Relaxed structures from a DFT study of an O vacancy holding one H in amorphous Ga-Zn oxide (Ga:Zn = 1:5)

They can include metastable forms and reference structures, such as a clean host or a free molecule. Learned potentials proposed many of the starting structures, and made any amorphous part.

A periodic cell (Ga12HO77Zn60, charge +1), relaxed in r2SCAN:
150
Lattice="12.428 0 0 0 12.428 0 0 0 12.428" pbc="T T T"
O 8.962 8.875 0.034
Zn 2.918 1.64 0.07
Zn 4.73 9.458 0.052
O 5.754 7.71 0.184
O 3.19 3.579 0.383
O 0.108 8.138 0.459
O 9.761 3.485 0.592
Zn 5.845 5.678 0.602
O 0.619 11.582 0.579
O 6.244 3.607 0.721
Zn 2.673 11.466 0.698
Zn 6.621 12.115 0.743
Zn 9.307 5.393 0.936
Zn 7.455 7.912 1.048
O 8.735 11.77 1.098
Zn 8.022 2.752 1.232
Zn 1.875 4.69 1.329
O 12.403 4.972 1.352
Zn 0.199 9.86 1.371
Ga 9.236 10.066 1.438
O 7.695 6.032 1.596
O 2.257 6.906 1.679
O 3.837 10.118 1.676
O 2.519 0.748 1.767
Zn 4.643 3.542 1.944
Zn 0.602 0.524 2.04
Zn 11.147 3.615 1.99
Zn 0.246 6.867 1.979
O 10.869 10.045 2.205
O 5.128 5.38 2.49
Zn 2.777 8.702 2.473
O 8.001 9.196 2.468
O 6.332 12.305 2.638
O 12.165 2.178 2.743
Zn 8.338 0.167 2.879
O 8.072 2.154 3.053
Zn 3.442 6.079 3.088
O 1.133 9.54 3.125
Zn 4.936 10.984 3.08
O 2.441 4.377 3.211
O 10.047 4.603 3.307
Zn 6.872 5.557 3.387
Zn 3.303 1.05 3.537
O 4.686 2.519 3.614
O 11.774 7.087 3.6
Ga 11.121 10.914 3.788
O 0.12 12.116 3.804
Zn 6.319 1.546 3.877
Zn 0.943 3.27 3.891
O 3.541 7.756 4.005
Zn 11.201 1.189 4.135
O 9.733 12.113 4.124
Ga 7.656 8.993 4.207
Zn 1.84 11.05 4.273
O 3.63 11.762 4.299
Zn 8.913 3.362 4.393
Ga 11.134 5.599 4.392
O 6.915 7.275 4.375
O 6.022 9.897 4.438
Zn 0.206 8.515 4.623
O 2.143 2.039 4.842
Zn 3.486 3.591 4.78
Zn 5.221 8.101 4.829
O 7.587 4.656 5.048
O 12.346 4.401 5.175
O 11.284 9.834 5.225
O 7.078 0.628 5.415
O 10.135 2.107 5.421
Zn 6.268 11.399 5.594
H 10.396 7.413 5.668
Zn 2.662 8.117 5.721
O 8.663 8.853 5.716
Zn 8.195 6.641 5.775
O 1.85 9.88 5.849
Zn 8.949 0.556 5.945
O 10.207 6.478 5.851
O 0.967 7.284 6.03
O 3.013 4.574 6.343
Zn 1.236 5.342 6.394
Zn 11.458 3.149 6.503
Ga 9.955 9.896 6.505
Zn 1.96 1.495 6.632
O 4.373 7.892 6.593
Zn 7.011 4.338 6.888
O 9.172 11.423 7.244
O 10.113 4.197 7.411
O 7.18 6.434 7.376
O 5.959 10.77 7.361
O 1.111 12.322 7.361
Zn 5.055 6.378 7.462
Ga 1.813 10.662 7.459
O 0.547 2.621 7.683
O 7.649 2.695 7.731
Zn 0.346 7.74 7.803
O 11.012 9.08 7.832
O 3.563 1.526 7.93
Zn 3.696 3.64 7.908
Zn 4.857 9.276 7.875
O 5.363 4.603 8.017
Zn 4.562 12.21 8.043
O 0.229 5.768 8.136
Zn 10.642 5.876 8.065
Zn 12.219 0.908 8.35
O 10.338 1.443 8.377
O 3.441 10.614 8.383
Ga 9.315 2.961 8.472
Zn 7.443 11.032 8.592
O 1.127 9.394 8.789
Zn 6.495 1.798 8.881
Ga 7.192 7.363 8.984
Zn 9.894 12.157 9.045
Zn 0.622 4.063 9.126
O 5.367 7.795 9.084
Zn 9.9 7.955 9.163
O 5.986 0.053 9.347
O 8.09 8.942 9.27
Ga 11.858 9.981 9.326
Zn 2.555 1.672 9.553
O 2.601 3.728 9.585
O 11.808 11.772 9.625
Zn 6.085 4.724 9.924
Zn 2.734 9.842 10.112
O 5.69 2.894 10.207
O 9.149 3.604 10.203
O 8.572 11.519 10.223
Zn 9.309 5.616 10.26
O 7.41 6.062 10.28
O 10.96 8.951 10.458
O 11.958 3.735 10.692
Zn 4.821 7.333 10.879
Zn 5.058 11.95 10.951
O 1.668 1.197 11.072
Zn 7.924 9.844 11.075
Ga 3.08 4.571 11.174
O 4.703 5.431 11.231
Ga 10.458 2.897 11.325
O 3.254 8.404 11.274
Zn 0.03 0.2 11.407
O 3.415 11.081 11.392
O 1.645 5.666 11.547
O 10.733 1.117 11.596
Zn 9.043 0.232 11.776
Zn 12.173 5.266 11.821
Ga 5.981 2.29 11.874
O 10.353 6.114 11.904
O 6.28 10.623 11.925
Zn 10.758 8.027 12.084
Zn 1.9 7.477 12.208
O 4.782 0.973 12.286
O 7.53 1.353 12.308

A periodic cell (Ga12HO77Zn60, charge +1), relaxed in HSE06:
150
Lattice="12.428 0 0 0 12.428 0 0 0 12.428" pbc="T T T"
O 8.969 8.892 0.036
Zn 2.914 1.646 0.071
Zn 4.755 9.441 0.075
O 5.786 7.703 0.174
O 3.187 3.588 0.377
O 0.12 8.145 0.45
O 9.78 3.465 0.598
Zn 5.869 5.677 0.6
O 0.619 11.575 0.578
O 6.246 3.607 0.716
Zn 2.677 11.459 0.691
Zn 6.622 12.129 0.745
Zn 7.493 7.888 1.044
Zn 9.408 5.382 1.137
O 8.732 11.768 1.101
Zn 8.028 2.757 1.209
Zn 1.895 4.7 1.338
O 12.422 4.956 1.355
Zn 0.186 9.86 1.376
Ga 9.232 10.069 1.445
O 7.711 6.023 1.612
O 2.271 6.901 1.667
O 3.84 10.11 1.671
O 2.524 0.742 1.761
Zn 4.654 3.544 1.945
Zn 0.617 0.501 2.05
Zn 11.191 3.56 1.958
Zn 0.266 6.865 1.957
O 10.862 10.058 2.209
O 5.128 5.379 2.482
Zn 2.776 8.7 2.48
O 8.023 9.175 2.476
O 6.334 12.302 2.64
O 12.185 2.161 2.758
Zn 8.342 0.173 2.879
O 8.071 2.158 3.034
Zn 3.452 6.087 3.083
O 1.133 9.531 3.123
Zn 4.933 10.986 3.082
O 2.444 4.388 3.22
O 10.047 4.635 3.214
Zn 6.861 5.575 3.386
Zn 3.3 1.05 3.536
O 4.688 2.515 3.612
O 11.773 7.086 3.564
Ga 11.119 10.911 3.793
O 0.118 12.101 3.808
Zn 6.323 1.54 3.869
Zn 0.952 3.275 3.901
O 3.545 7.758 4.006
Zn 11.205 1.176 4.135
O 9.742 12.117 4.123
Ga 7.659 8.982 4.207
Ga 11.123 5.607 4.348
Zn 1.835 11.036 4.286
O 3.62 11.759 4.286
Zn 8.913 3.374 4.351
O 6.904 7.279 4.391
O 6.04 9.903 4.431
Zn 0.191 8.504 4.609
O 2.14 2.034 4.845
Zn 3.478 3.58 4.777
Zn 5.218 8.128 4.833
O 7.589 4.65 5.038
O 12.315 4.41 5.147
O 11.275 9.825 5.221
O 7.093 0.625 5.404
O 10.137 2.131 5.394
H 10.35 7.409 5.595
Zn 6.296 11.392 5.603
Zn 2.664 8.12 5.721
O 8.666 8.861 5.711
O 10.178 6.475 5.776
Zn 8.183 6.628 5.779
Zn 8.96 0.568 5.945
O 1.855 9.879 5.862
O 0.967 7.288 6.017
O 2.985 4.562 6.336
Zn 1.214 5.347 6.379
Zn 11.438 3.174 6.502
Ga 9.956 9.889 6.506
Zn 1.955 1.5 6.642
O 4.375 7.894 6.59
Zn 7.017 4.324 6.884
O 9.178 11.416 7.239
O 10.107 4.203 7.441
O 7.189 6.425 7.389
O 5.958 10.772 7.362
O 1.109 12.316 7.355
Zn 5.077 6.394 7.472
Ga 1.81 10.662 7.466
O 0.53 2.622 7.678
O 7.647 2.694 7.747
Zn 0.329 7.746 7.783
O 11.016 9.084 7.836
O 3.557 1.528 7.932
Zn 3.681 3.654 7.903
Zn 4.857 9.276 7.871
O 5.356 4.602 7.997
Zn 4.551 12.204 8.05
O 0.228 5.774 8.132
Zn 10.647 5.857 8.135
Zn 12.201 0.902 8.323
O 10.318 1.434 8.348
O 3.438 10.606 8.378
Ga 9.31 2.957 8.484
Zn 7.44 11.04 8.592
O 1.127 9.397 8.789
Zn 6.482 1.803 8.893
Ga 7.199 7.353 8.994
Zn 9.898 12.147 9.04
Zn 0.62 4.065 9.126
O 5.377 7.791 9.08
Zn 9.893 7.976 9.183
O 5.973 0.053 9.343
O 8.08 8.934 9.285
Ga 11.866 9.977 9.326
Zn 2.555 1.695 9.559
O 2.598 3.741 9.586
O 11.807 11.766 9.613
Zn 6.05 4.725 9.91
Zn 2.74 9.849 10.117
O 5.685 2.894 10.216
O 9.141 3.577 10.218
O 8.567 11.525 10.219
O 7.389 6.054 10.285
Zn 9.267 5.583 10.385
O 10.974 8.96 10.466
O 11.93 3.761 10.682
Zn 4.828 7.332 10.88
Zn 5.055 11.951 10.962
O 1.656 1.225 11.072
Zn 7.922 9.855 11.082
Ga 3.068 4.581 11.176
O 4.687 5.435 11.224
Ga 10.46 2.891 11.33
O 3.279 8.424 11.291
Zn 0.038 0.194 11.403
O 3.382 11.124 11.366
O 1.636 5.678 11.529
O 10.735 1.113 11.581
Zn 9.044 0.232 11.78
Zn 12.166 5.267 11.833
Ga 5.979 2.292 11.876
O 6.271 10.629 11.933
O 10.339 6.111 11.993
Zn 10.761 8.021 12.081
Zn 1.91 7.478 12.195
O 4.783 0.982 12.29
O 7.526 1.352 12.301

A periodic cell (Ga12HO77Zn60, charge +1), relaxed in r2SCAN:
150
Lattice="12.428 0 0 0 12.428 0 0 0 12.428" pbc="T T T"
Zn 3.045 1.689 0.123
O 5.878 7.68 0.123
O 9.159 8.9 0.121
Zn 4.785 9.348 0.173
O 3.242 3.681 0.382
O 0.129 8.148 0.419
O 6.385 3.621 0.6
Zn 5.954 5.687 0.569
O 9.858 3.477 0.652
Zn 2.666 11.486 0.738
Zn 6.703 12.231 0.744
O 0.657 11.542 0.771
Zn 7.616 7.876 1.007
O 8.797 11.759 1.145
Zn 8.138 2.684 1.152
O 0.039 4.936 1.3
Zn 9.503 5.386 1.276
Zn 1.907 4.595 1.434
Zn 0.205 9.797 1.48
Ga 9.328 10.071 1.533
O 7.765 6.039 1.616
O 2.28 6.89 1.64
O 3.769 10.077 1.658
O 2.556 0.792 1.795
Zn 4.781 3.559 1.809
Zn 11.276 3.546 2
Zn 0.284 6.841 1.95
Zn 0.648 0.52 2.186
O 5.171 5.394 2.412
O 7.874 9.303 2.35
O 10.909 9.939 2.38
Zn 2.721 8.673 2.524
O 6.338 12.355 2.62
Zn 8.351 0.106 2.942
O 12.154 2.145 2.913
Zn 4.967 10.983 2.882
O 8.13 2.094 2.975
Zn 3.483 6.044 3.027
O 10.088 4.677 3.203
O 2.329 4.449 3.342
O 1.123 9.503 3.253
Zn 6.88 5.619 3.43
O 4.642 2.596 3.48
Zn 3.326 1.097 3.553
O 11.864 7.042 3.595
Zn 6.327 1.715 3.775
Ga 11.216 10.889 3.905
O 0.192 12.114 3.932
O 3.567 7.698 3.974
Zn 0.914 3.245 4.064
Ga 7.527 9.14 4.089
O 9.777 12.052 4.13
Zn 11.061 1.139 4.212
Zn 8.916 3.398 4.25
O 5.877 9.931 4.329
O 3.736 11.795 4.277
Ga 11.061 5.667 4.442
O 6.966 7.347 4.397
Zn 1.892 11.033 4.353
Zn 3.529 3.608 4.755
Zn 5.223 8.121 4.836
Zn 0.05 8.458 4.76
O 2.199 2.035 4.924
O 7.384 4.371 4.86
O 12.233 4.385 5.287
Zn 5.533 11.659 5.324
O 6.628 0.799 5.426
O 9.981 2.159 5.449
O 11.345 9.921 5.446
O 8.697 9.117 5.463
Zn 2.633 8.049 5.636
O 10.171 6.439 5.868
Zn 8.374 7.155 5.869
O 2.041 9.865 5.886
Zn 8.405 1.042 6.13
O 0.968 7.237 6.119
Zn 1.306 5.285 6.298
O 3.062 4.546 6.353
Ga 9.773 10.236 6.426
Zn 11.367 3.002 6.583
O 4.333 7.785 6.559
Zn 1.861 1.42 6.683
Zn 7.134 4.325 6.758
O 8.662 11.706 7.025
O 5.438 10.82 7.051
O 7.238 6.375 7.214
Zn 5.117 6.28 7.328
O 1.016 12.225 7.33
Zn 10.992 5.736 7.396
Ga 1.736 10.582 7.494
O 7.796 2.511 7.628
O 0.45 2.466 7.748
O 10.186 4.092 7.708
Zn 4.659 9.215 7.829
Zn 3.741 3.571 7.906
O 5.446 4.507 7.885
Zn 7.122 10.852 7.95
O 3.478 1.479 8.011
Zn 0.743 7.491 8.053
O 10.545 10.302 8.13
Zn 4.402 12.177 8.062
O 0.317 5.649 8.176
O 7.931 9.05 8.16
O 3.31 10.547 8.519
Zn 12.203 0.694 8.556
O 10.334 1.282 8.677
Zn 6.537 1.626 8.749
Ga 9.334 2.834 8.662
O 1.02 9.238 8.697
Ga 7.229 7.44 8.776
Zn 9.571 11.992 8.816
O 5.394 7.775 9.009
Zn 0.629 3.902 9.15
O 6.034 12.291 9.233
Ga 11.883 9.995 9.398
Zn 9.291 9.249 9.525
O 2.645 3.721 9.576
Zn 2.551 1.658 9.666
Zn 6.104 4.722 9.767
O 12.324 11.659 9.921
O 5.894 2.847 10.05
O 7.544 6.021 9.97
O 10.998 8.568 10.12
Zn 2.771 9.929 10.257
O 9.078 3.406 10.398
O 8.899 11.165 10.42
H 7.849 8.475 10.487
O 11.902 3.753 10.677
Zn 9.101 5.338 10.75
Zn 4.909 7.351 10.817
Zn 5.062 11.978 10.93
Ga 3.095 4.637 11.143
O 4.774 5.426 11.122
O 1.667 1.416 11.232
O 3.355 8.465 11.34
Ga 10.54 2.796 11.424
O 1.652 5.763 11.36
Zn 7.703 9.863 11.354
O 3.315 11.336 11.377
Zn 0.199 0.177 11.585
Ga 6.167 2.303 11.736
Zn 9.264 0.085 11.805
O 10.892 1.075 11.832
Zn 12.226 5.268 11.785
Zn 10.811 8 11.948
O 10.35 6.071 11.997
O 6.156 10.696 12.061
O 4.896 1.074 12.217
O 7.672 1.295 12.197
Zn 1.945 7.486 12.192

A periodic cell (Ga12HO77Zn60, charge +1), relaxed in HSE06:
150
Lattice="12.428 0 0 0 12.428 0 0 0 12.428" pbc="T T T"
Zn 3.034 1.697 0.127
O 5.88 7.691 0.121
O 9.156 8.903 0.125
Zn 4.775 9.358 0.165
O 3.235 3.687 0.38
O 0.125 8.151 0.42
O 9.858 3.479 0.647
O 6.383 3.623 0.608
Zn 5.955 5.698 0.582
Zn 2.663 11.482 0.741
Zn 6.703 12.236 0.749
O 0.656 11.54 0.765
Zn 7.615 7.878 1.012
O 8.793 11.747 1.143
Zn 8.136 2.688 1.152
O 0.035 4.936 1.302
Zn 9.508 5.389 1.279
Zn 1.909 4.622 1.43
Zn 0.196 9.801 1.483
Ga 9.328 10.065 1.536
O 7.77 6.041 1.617
O 2.275 6.883 1.639
O 3.766 10.069 1.661
O 2.553 0.788 1.793
Zn 4.777 3.566 1.815
Zn 0.277 6.844 1.947
Zn 11.274 3.545 1.997
Zn 0.648 0.516 2.183
O 5.169 5.397 2.416
O 7.895 9.289 2.367
O 10.905 9.947 2.38
Zn 2.72 8.666 2.528
O 6.335 12.347 2.622
Zn 8.35 0.108 2.932
O 12.151 2.145 2.909
Zn 4.962 10.973 2.889
O 8.129 2.093 2.972
Zn 3.483 6.049 3.03
O 10.09 4.673 3.202
O 2.335 4.448 3.335
O 1.122 9.493 3.251
Zn 6.881 5.624 3.432
Zn 3.328 1.093 3.549
O 4.647 2.587 3.478
O 11.851 7.035 3.59
Zn 6.327 1.7 3.774
Ga 11.212 10.891 3.903
O 0.188 12.106 3.923
O 3.572 7.699 3.974
Zn 0.917 3.244 4.055
Ga 7.532 9.131 4.097
O 9.778 12.051 4.117
Zn 11.054 1.136 4.2
Zn 8.913 3.395 4.249
O 5.89 9.929 4.329
O 3.736 11.791 4.275
Ga 11.058 5.662 4.438
O 6.965 7.347 4.405
Zn 1.885 11.025 4.359
Zn 3.517 3.592 4.748
Zn 5.223 8.131 4.835
Zn 0.04 8.451 4.751
O 2.191 2.027 4.918
O 7.388 4.375 4.864
O 12.232 4.385 5.279
Zn 5.534 11.655 5.324
O 6.638 0.792 5.423
O 9.987 2.157 5.447
O 11.332 9.918 5.434
O 8.69 9.116 5.475
Zn 2.641 8.058 5.634
O 10.168 6.428 5.861
Zn 8.373 7.153 5.874
O 2.041 9.867 5.894
Zn 8.409 1.038 6.138
O 0.978 7.239 6.108
O 3.05 4.531 6.346
Zn 1.3 5.285 6.291
Ga 9.774 10.23 6.426
Zn 11.368 3.006 6.583
O 4.337 7.788 6.558
Zn 1.871 1.429 6.69
Zn 7.128 4.321 6.759
O 8.673 11.697 7.025
O 5.438 10.821 7.053
O 7.247 6.377 7.228
Zn 5.144 6.303 7.346
O 1.027 12.223 7.325
Zn 10.981 5.729 7.392
Ga 1.736 10.583 7.496
O 7.8 2.506 7.638
O 10.198 4.084 7.723
O 0.456 2.466 7.752
Zn 4.656 9.215 7.825
Zn 3.738 3.588 7.904
O 5.445 4.515 7.887
Zn 7.127 10.845 7.931
O 3.487 1.484 8.008
Zn 0.752 7.497 8.034
O 10.55 10.29 8.122
Zn 4.402 12.169 8.075
O 0.309 5.66 8.167
O 7.931 9.045 8.173
Zn 12.205 0.689 8.54
O 3.306 10.54 8.519
O 10.334 1.274 8.656
Ga 9.34 2.822 8.658
O 1.013 9.242 8.688
Zn 6.53 1.639 8.765
Ga 7.233 7.442 8.788
Zn 9.589 11.981 8.81
O 5.399 7.773 9.01
Zn 0.619 3.915 9.146
O 6.023 12.301 9.235
Ga 11.881 9.991 9.39
Zn 9.292 9.259 9.533
O 2.645 3.734 9.579
Zn 2.555 1.687 9.66
Zn 6.098 4.734 9.772
O 12.314 11.653 9.911
O 7.551 6.027 9.974
O 5.915 2.86 10.068
O 11 8.574 10.118
Zn 2.774 9.933 10.261
O 9.094 3.396 10.39
O 8.903 11.171 10.416
H 7.852 8.48 10.495
O 11.904 3.749 10.682
Zn 9.106 5.324 10.742
Zn 4.903 7.351 10.822
Zn 5.07 11.987 10.944
Ga 3.093 4.64 11.147
O 4.764 5.43 11.122
O 1.677 1.398 11.222
O 3.347 8.46 11.335
Ga 10.544 2.796 11.425
O 1.65 5.757 11.366
Zn 7.707 9.884 11.364
O 3.331 11.319 11.389
Zn 0.199 0.171 11.574
Ga 6.165 2.311 11.749
Zn 9.262 0.088 11.812
O 10.89 1.077 11.823
Zn 12.22 5.261 11.791
Zn 10.806 8 11.941
O 10.345 6.071 11.994
O 6.155 10.703 12.07
O 4.89 1.09 12.212
O 7.666 1.297 12.206
Zn 1.936 7.481 12.19
